Relaxed structures from a DFT study of Al on Hf's site in a stack of amorphous HfO2 between TiN(001) electrodes with 5.2 more O per nm²

They can include metastable forms and reference structures, such as a clean host or a free molecule. Learned potentials proposed many of the starting structures, and made any amorphous part.

A periodic cell (AlHf52N65O118Ti65), relaxed in HSE06:
301
Lattice="10.79 0 0 0 10.79 0 0.7237 -0.3621 28.615" pbc="T T T"
Ti 5.175 6.49 0.008
Ti 4.361 10.653 0.03
N 3.896 1.914 0.121
Ti 10.097 3.137 0.055
N 9.677 5.202 0.099
N 2.993 6.078 0.107
N 7.208 6.877 0.125
Ti 2.45 8.167 0.062
N 8.868 9.372 0.105
N 2.131 10.212 0.062
N 6.348 0.275 0.199
N 10.456 1.097 0.233
N 7.978 2.73 0.224
N 1.365 3.53 0.2
N 5.537 4.383 0.153
N 0.531 7.687 0.165
N 4.789 8.585 0.181
N 2.601 8.155 2.148
Ti 6.401 0.326 2.236
N 8.423 0.662 2.207
Ti 10.426 1.017 2.242
N 1.782 1.481 2.179
Ti 3.947 1.905 2.232
N 5.943 2.324 2.202
Ti 7.935 2.75 2.243
N 10.084 3.156 2.198
N 3.445 3.985 2.158
Ti 5.509 4.328 2.229
N 7.606 4.813 2.183
N 0.954 5.634 2.18
Ti 2.977 6.073 2.234
N 5.108 6.485 2.183
Ti 7.252 6.86 2.244
N 9.249 7.296 2.167
Ti 0.463 7.75 2.231
Ti 4.745 8.603 2.218
N 6.791 8.97 2.187
Ti 8.885 9.355 2.221
N 0.108 9.803 2.237
Ti 2.115 10.21 2.218
N 4.276 10.628 2.165
Ti 1.419 3.539 2.265
Ti 9.699 5.271 2.257
N 6.347 0.251 4.337
N 10.495 1.081 4.335
Ti 1.739 1.52 4.302
N 3.856 1.915 4.318
Ti 5.959 2.314 4.345
N 8.008 2.735 4.335
Ti 10.078 3.109 4.312
N 1.368 3.576 4.338
Ti 3.45 4.006 4.291
N 5.526 4.399 4.313
Ti 7.595 4.82 4.318
N 9.662 5.231 4.318
Ti 0.947 5.61 4.301
N 3.031 6.055 4.303
Ti 5.117 6.51 4.31
N 7.182 6.899 4.301
Ti 9.225 7.333 4.342
N 0.537 7.726 4.325
Ti 2.663 8.126 4.303
N 4.683 8.561 4.306
Ti 6.715 8.965 4.323
N 8.835 9.393 4.323
N 2.198 10.219 4.307
Ti 4.247 10.605 4.281
Ti 8.458 0.669 4.353
Ti 0.137 9.855 4.365
Ti 10.49 1.094 6.424
Ti 3.877 1.895 6.433
Ti 7.987 2.754 6.427
N 10.091 3.16 6.435
Ti 1.41 3.559 6.408
N 3.441 3.98 6.447
Ti 5.487 4.313 6.388
N 7.596 4.815 6.449
Ti 9.717 5.252 6.405
Ti 2.968 6.045 6.375
N 5.102 6.469 6.421
Ti 7.227 6.869 6.366
Ti 0.514 7.744 6.419
N 2.616 8.151 6.45
Ti 4.684 8.63 6.379
Ti 8.813 9.384 6.423
Ti 2.219 10.258 6.41
N 4.273 10.633 6.423
Ti 6.319 0.298 6.452
N 8.417 0.675 6.475
N 1.782 1.508 6.457
N 5.934 2.319 6.485
N 0.956 5.646 6.457
N 9.251 7.324 6.48
N 6.749 8.973 6.465
N 10.913 9.82 6.49
N 9.65 5.255 8.43
N 3.004 6.038 8.419
N 7.184 6.889 8.424
N 6.322 0.256 8.534
N 10.525 1.104 8.497
N 3.838 1.935 8.476
N 7.998 2.761 8.463
N 1.391 3.588 8.527
N 5.552 4.369 8.46
Ti 5.122 6.418 8.507
N 0.548 7.766 8.505
N 4.652 8.554 8.482
N 8.798 9.391 8.507
N 2.218 10.251 8.475
Ti 9.191 7.376 8.645
Ti 2.689 8.126 8.603
Ti 10.979 9.868 8.639
Ti 7.641 4.852 8.675
Ti 0.959 5.626 8.714
Ti 6.645 8.916 8.745
Ti 8.425 0.652 8.783
Ti 1.756 1.552 8.849
Ti 5.97 2.346 8.793
Ti 10.065 3.165 8.838
Ti 3.439 3.971 8.853
Ti 4.225 -0.034 9.014
O 5.043 6.134 10.33
O 8.546 0.844 10.491
O 5.814 2.487 10.549
O 9.969 3.452 10.52
O 7.649 4.925 10.543
O 0.676 5.813 10.465
O 9.319 7.376 10.524
O 2.67 7.979 10.468
O 6.401 8.532 10.542
O 0.29 9.807 10.483
O 3.703 3.816 10.624
O 4.149 0.304 10.683
O 1.809 1.506 10.69
Hf 0.645 7.864 11.26
Hf 5.798 4.423 11.351
Hf 9.653 5.226 11.64
Hf 4.39 7.59 11.611
Hf 7.917 8.422 11.921
Hf 0.951 0.213 12.082
Hf 3.683 2.095 12.065
O 7.289 10.367 12.342
Hf 8.331 1.333 12.44
O 7.276 3.011 12.64
O 9.726 8.922 12.609
O 1.589 9.133 12.644
O 5.559 6.151 12.704
O 10.901 6.585 12.698
O 8.334 6.482 12.844
O 10.276 1.221 12.895
O 3.007 6.829 12.871
O 4.824 3.698 13.032
O 4.523 9.023 12.971
O 2.47 0.928 13.192
O 2.379 3.517 13.159
O 10.053 4.098 13.159
O 4.918 1.215 13.633
O 7.018 8.313 13.757
Hf 3.35 5.207 13.989
Hf 6.075 10.136 14.025
Hf 9.782 7.562 14.134
Hf 0.69 3.426 14.329
Hf 2.817 8.644 14.273
O 7.461 1.028 14.407
Hf 6.68 6.318 14.441
Hf 6.308 2.808 14.511
O 7.424 4.534 14.947
O 0.793 7.852 15.012
O 1.584 5.057 15.07
O 4.921 5.264 15.228
O 1.884 10.19 15.227
Hf 3.306 1.013 15.286
O 4.385 9.886 15.261
O 3.189 7.05 15.522
O 9.278 9.032 15.469
O 8.616 6.609 15.572
O 1.689 2.179 15.694
O 10.103 0.828 15.9
O 4.821 2.39 15.988
O 10.201 3.587 16.026
O 6.832 9.896 16.023
O 6.207 7.296 16.199
Hf 11.021 9.719 16.285
O 7.386 2.561 16.362
Hf 8.213 0.672 16.516
Hf 8.722 4.775 16.637
Hf 1.307 6.605 16.692
Hf 7.91 8.206 17.034
Hf 4.552 6.391 17.091
O 3.535 0.366 17.233
Hf 11.092 2.177 17.329
Hf 5.117 9.826 17.33
O 10.419 5.814 17.53
O 0.826 8.289 17.542
O 4.09 8.234 17.744
Hf 5.892 2.768 17.795
O 9.048 9.824 17.751
O 0.772 0.194 17.899
O 5.636 4.763 17.912
O 2.716 5.839 17.924
O 6.516 0.727 17.996
O 9.27 1.532 18.199
O 8.145 6.496 18.198
O 7.958 3.999 18.334
O 6.555 8.813 18.509
O 1.931 2.256 18.561
O 10.639 3.557 19.016
Hf 2.696 0.436 19.077
O 4.549 1.964 19.245
Al 9.885 6.369 19.229
O 4.902 6.454 19.438
Hf 10.112 10.498 19.385
O 4.573 10.191 19.482
Hf 6.879 5.479 19.602
Hf 8.846 2.799 19.833
O 9.697 8.165 19.82
O 6.701 2.732 19.917
Hf 2.875 6.084 20.023
O 0.842 6.479 19.993
O 1.337 9.899 19.97
Hf 6.274 0.598 20.078
Hf 5.271 8.316 20.241
O 2.989 4.099 20.285
O 8.316 0.645 20.418
Hf 1.235 3 20.368
O 8.931 5.164 20.424
O 10.612 1.473 20.49
O 7.155 7.264 20.578
O 3.009 7.975 20.796
O 2.612 1.461 20.907
Hf 4.546 2.971 21.032
Hf 0.799 8.288 21.047
O 5.679 4.66 21.341
O 6.418 9.694 21.362
O 10.132 9.832 21.431
Hf 8.502 8.451 21.63
O 5.412 1.294 21.837
O 8.948 2.911 21.924
O 0.66 4.222 21.97
O 2.958 5.917 22.186
O 9.887 7.165 22.215
O 5.198 7.417 22.172
Hf 9.588 0.931 22.325
O 3.755 9.969 22.414
Hf 9.491 4.98 22.559
Hf 2.715 0.843 22.883
O 3.359 2.895 22.854
O 0.682 1.311 23.037
O 1.381 8.355 23.017
O 8.337 10.175 22.98
Hf 5.873 5.623 23.136
O 7.745 5.908 23.081
Hf 3.435 7.843 23.067
Hf 5.652 -0.284 23.267
Hf 2.007 4.703 23.464
O 10.939 5.684 24.149
O 6.309 3.72 24.179
O 6.871 1.019 24.32
O 4.212 0.974 24.38
O 9.234 3.908 24.387
O 9.416 1.205 24.525
O 3.856 4.607 24.47
O 6.644 9.131 24.457
O 1.855 -0.059 24.596
O 5.002 6.784 24.612
O 4.14 9.103 24.649
O 2.412 6.679 24.656
Hf 11.241 7.684 24.749
O 9.692 8.807 24.735
O 1.185 3.303 24.832
Hf 4.701 2.841 24.982
Hf 8.327 10.164 25.091
Hf 11.362 1.406 25.226
Hf 7.83 2.605 25.158
Hf 10.469 4.557 25.907
Hf 5.621 8.251 25.968
Hf 3.669 5.815 26.107
Hf 3.005 9.958 26.077
O 1.242 8.876 26.384
O 6.135 2.466 26.46
O 10.185 6.609 26.573
O 10.21 -0.147 26.746
O 8.048 1.044 26.75
O 8.465 4.158 26.738
O 2.262 1.016 26.786
O 10.667 2.672 26.827
O 4.026 3.778 26.762
O 1.69 5.226 26.766
O 5.689 6.261 26.845
O 3.604 7.846 26.827
O 7.522 8.81 26.762
O 4.98 10.135 26.815
Ti 11.303 9.618 27.985
Ti 6.677 1.931 28.125
Ti 9.078 0.458 28.232
Ti 10.024 6.839 28.355
Ti 8.291 4.4 28.508
Ti 2.468 1.152 28.602
Ti 4.182 3.584 28.574
Ti 1.683 5.219 28.58
Ti 7.558 8.607 28.559

A periodic cell (Hf53N65O118Ti65), relaxed in HSE06:
301
Lattice="10.79 0 0 0 10.79 0 0.7237 -0.3621 28.615" pbc="T T T"
Ti 1.726 1.526 0.013
Ti 3.453 3.95 0.021
Ti 0.949 5.572 0.012
Ti 5.162 6.499 0.015
Ti 10.078 3.127 0.079
N 9.671 5.209 0.122
N 7.196 6.877 0.149
Ti 2.453 8.138 0.092
N 8.846 9.361 0.145
N 2.103 10.204 0.07
Ti 4.335 10.644 0.056
N 6.33 0.26 0.227
N 3.878 1.91 0.163
N 7.97 2.731 0.249
N 1.357 3.533 0.222
N 5.532 4.411 0.209
N 2.988 6.069 0.151
N 0.52 7.69 0.2
N 4.757 8.58 0.198
N 10.446 1.089 0.257
N 8.409 0.657 2.219
N 1.769 1.478 2.199
Ti 3.934 1.902 2.246
N 5.932 2.319 2.198
N 10.072 3.153 2.216
N 3.436 3.981 2.182
Ti 5.503 4.34 2.249
N 7.6 4.814 2.204
N 0.944 5.631 2.203
N 5.099 6.487 2.206
N 9.238 7.293 2.189
Ti 0.458 7.753 2.248
N 2.589 8.151 2.176
Ti 4.722 8.591 2.239
N 6.774 8.966 2.205
Ti 8.871 9.351 2.245
N 0.094 9.798 2.244
Ti 2.097 10.208 2.233
N 4.259 10.624 2.184
Ti 6.393 0.311 2.26
Ti 10.415 1.012 2.264
Ti 7.927 2.747 2.262
Ti 1.406 3.533 2.286
Ti 9.686 5.269 2.274
Ti 2.976 6.066 2.256
Ti 7.231 6.862 2.264
Ti 1.733 1.518 4.321
N 3.847 1.909 4.333
Ti 10.073 3.108 4.329
Ti 3.437 4 4.31
N 5.52 4.396 4.334
Ti 7.595 4.813 4.338
N 9.652 5.225 4.335
Ti 0.931 5.603 4.318
N 3.023 6.05 4.32
Ti 5.113 6.511 4.333
N 7.173 6.895 4.315
N 0.527 7.721 4.341
Ti 2.656 8.121 4.321
N 4.674 8.556 4.32
Ti 6.704 8.962 4.34
N 8.824 9.39 4.341
N 2.188 10.213 4.317
Ti 4.238 10.597 4.299
N 6.337 0.245 4.352
Ti 8.446 0.666 4.368
N 10.486 1.076 4.351
Ti 5.947 2.305 4.358
N 8 2.728 4.351
N 1.359 3.572 4.353
Ti 9.213 7.325 4.361
Ti 0.126 9.848 4.38
Ti 10.474 1.083 6.434
Ti 3.877 1.889 6.444
Ti 7.975 2.739 6.44
N 10.084 3.154 6.45
Ti 1.402 3.55 6.415
Ti 5.485 4.303 6.404
Ti 9.708 5.242 6.418
Ti 2.963 6.039 6.386
N 5.097 6.464 6.43
Ti 7.219 6.869 6.377
Ti 0.509 7.743 6.433
Ti 4.675 8.625 6.388
Ti 8.812 9.384 6.435
Ti 2.202 10.247 6.416
N 4.266 10.627 6.439
Ti 6.323 0.292 6.458
N 8.411 0.668 6.491
N 1.776 1.502 6.475
N 5.927 2.31 6.501
N 3.436 3.972 6.464
N 7.59 4.808 6.465
N 0.947 5.64 6.467
N 9.245 7.318 6.493
N 2.608 8.144 6.459
N 6.743 8.968 6.478
N 10.905 9.815 6.502
N 9.643 5.246 8.443
N 2.998 6.031 8.42
N 7.182 6.884 8.433
N 6.324 0.251 8.546
N 10.521 1.096 8.505
N 3.837 1.92 8.476
N 7.986 2.745 8.481
N 1.386 3.581 8.527
N 5.554 4.358 8.484
Ti 5.129 6.436 8.488
N 0.545 7.763 8.512
N 4.648 8.551 8.491
N 8.795 9.385 8.52
N 2.209 10.236 8.475
Ti 9.176 7.371 8.632
Ti 2.678 8.113 8.594
Ti 10.975 9.867 8.641
Ti 7.635 4.833 8.653
Ti 0.954 5.612 8.7
Ti 8.427 0.648 8.803
Ti 1.764 1.545 8.812
Ti 5.95 2.314 8.795
Ti 10.07 3.148 8.834
Ti 3.426 3.978 8.824
Ti 6.65 8.916 8.752
Ti 4.222 -0.079 8.977
O 5.05 6.156 10.317
O 8.603 0.82 10.521
O 9.98 3.428 10.524
O 7.637 4.905 10.535
O 0.678 5.802 10.454
O 9.327 7.367 10.526
O 2.664 7.972 10.463
O 0.28 9.802 10.496
O 5.723 2.444 10.564
O 3.699 3.847 10.6
O 6.409 8.539 10.558
O 4.158 0.226 10.66
O 1.866 1.491 10.676
Hf 0.65 7.85 11.248
Hf 5.768 4.436 11.272
Hf 9.644 5.228 11.567
Hf 4.384 7.597 11.582
Hf 3.755 2.032 11.934
Hf 7.944 8.409 11.91
Hf 1.013 0.203 12.052
O 7.365 10.358 12.387
Hf 8.437 1.299 12.464
O 7.315 2.883 12.56
O 1.609 9.121 12.62
O 5.501 6.095 12.696
O 10.903 6.559 12.669
O 9.738 8.891 12.659
O 8.318 6.47 12.8
O 3.002 6.806 12.841
O 10.438 1.339 12.938
O 2.421 3.458 13.018
O 4.867 3.639 12.982
O 4.539 9 12.967
O 2.558 0.86 13.143
O 10.041 4.144 13.132
O 4.984 1.142 13.565
O 7 8.271 13.73
Hf 3.396 5.141 13.894
Hf 6.11 10.111 14.017
Hf 0.709 3.295 14.114
Hf 9.769 7.452 14.119
Hf 2.828 8.605 14.231
Hf 6.3 2.766 14.387
Hf 6.664 6.293 14.412
O 7.52 1.052 14.458
O 7.399 4.454 14.711
O 1.635 4.938 14.958
O 0.819 7.799 14.952
Hf 3.342 0.935 15.184
O 4.924 5.234 15.217
O 4.4 9.859 15.241
O 1.895 10.116 15.237
O 8.58 6.451 15.531
O 3.215 7.012 15.479
O 9.274 8.868 15.506
O 1.733 2.105 15.57
O 10.192 3.311 15.804
O 10.11 0.655 15.859
O 4.797 2.379 15.86
O 6.85 9.92 16.007
O 6.223 7.295 16.185
Hf 11.018 9.558 16.279
O 7.408 2.697 16.429
Hf 8.728 4.506 16.357
Hf 8.216 0.711 16.53
Hf 1.391 6.478 16.525
Hf 11.179 1.984 17.13
Hf 4.58 6.394 17.07
Hf 7.909 8.209 17.054
O 3.554 0.426 17.201
O 10.512 5.505 17.173
Hf 5.099 9.82 17.304
O 0.647 8.032 17.509
Hf 5.706 2.751 17.677
O 4.044 8.238 17.679
O 9.006 9.894 17.747
O 0.803 0.057 17.842
O 6.468 0.781 17.899
O 5.784 4.758 17.858
O 2.748 5.819 17.881
O 9.387 1.67 18.141
O 8.444 4.314 18.334
O 8.215 6.684 18.315
O 6.52 8.852 18.488
O 1.732 2.215 18.64
Hf 2.652 0.417 19.04
Hf 9.984 5.864 19.095
O 4.544 2.048 19.221
O 4.933 6.479 19.387
O 4.572 10.236 19.44
Hf 10.096 10.507 19.421
O 10.7 3.938 19.466
O 6.84 2.828 19.623
Hf 6.892 5.491 19.591
Hf 8.902 2.852 19.864
O 9.684 8.429 19.883
Hf 6.298 0.67 19.971
Hf 2.928 6.12 20.015
O 0.928 6.562 20.003
O 1.314 9.911 19.986
O 2.952 4.118 20.142
O 8.329 0.67 20.337
Hf 5.271 8.356 20.267
O 10.6 1.519 20.507
Hf 1.294 2.96 20.637
O 8.678 5.065 20.629
O 7.147 7.297 20.597
O 3.078 8.024 20.798
O 2.688 1.334 20.872
Hf 4.461 3.038 21.01
Hf 0.777 8.33 21.095
O 5.668 4.641 21.34
O 6.451 9.767 21.262
Hf 8.498 8.499 21.597
O 10.17 9.919 21.602
O 5.55 1.449 21.73
O 8.925 2.887 21.978
O 0.592 4.313 22.057
O 9.872 7.16 22.127
O 2.989 5.92 22.154
O 5.23 7.413 22.179
Hf 9.598 0.972 22.384
O 3.007 3.006 22.538
O 3.922 9.995 22.467
Hf 9.438 4.983 22.669
Hf 2.75 0.819 22.89
O 0.72 1.402 23.026
O 1.411 8.37 23.044
O 8.146 10.316 22.982
Hf 5.862 -0.116 23.145
Hf 3.483 7.861 23.093
Hf 5.871 5.609 23.171
O 7.732 5.96 23.198
Hf 2.015 4.736 23.472
O 4.274 1.2 24.191
O 10.877 5.753 24.209
O 6.423 3.784 24.305
O 6.864 1.145 24.427
O 9.301 3.883 24.443
O 3.931 4.497 24.432
O 6.535 9.25 24.495
O 1.903 0.001 24.614
O 9.464 1.176 24.566
O 2.407 6.599 24.636
O 4.971 6.79 24.601
O 9.646 8.836 24.644
O 3.967 9.041 24.749
Hf 11.219 7.725 24.777
O 1.218 3.371 24.871
Hf 4.889 2.84 25.148
Hf 11.416 1.482 25.24
Hf 8.296 10.178 25.155
Hf 7.94 2.631 25.291
Hf 10.505 4.619 25.977
Hf 5.559 8.274 25.974
Hf 3.664 5.776 26.096
Hf 2.932 9.921 26.166
O 1.2 8.847 26.401
O 6.243 2.517 26.615
O 10.18 6.663 26.618
O 10.208 -0.209 26.799
O 2.247 1.043 26.805
O 8.081 0.987 26.783
O 10.648 2.682 26.836
O 4.043 3.791 26.805
O 8.497 4.22 26.776
O 1.692 5.237 26.801
O 5.666 6.264 26.848
O 7.487 8.807 26.762
O 4.923 10.14 26.832
O 3.571 7.787 26.87
Ti 11.295 9.593 28.06
Ti 9.1 0.407 28.279
Ti 6.72 1.903 28.275
Ti 10.003 6.861 28.405
Ti 8.285 4.428 28.552
Ti 7.525 8.613 28.574
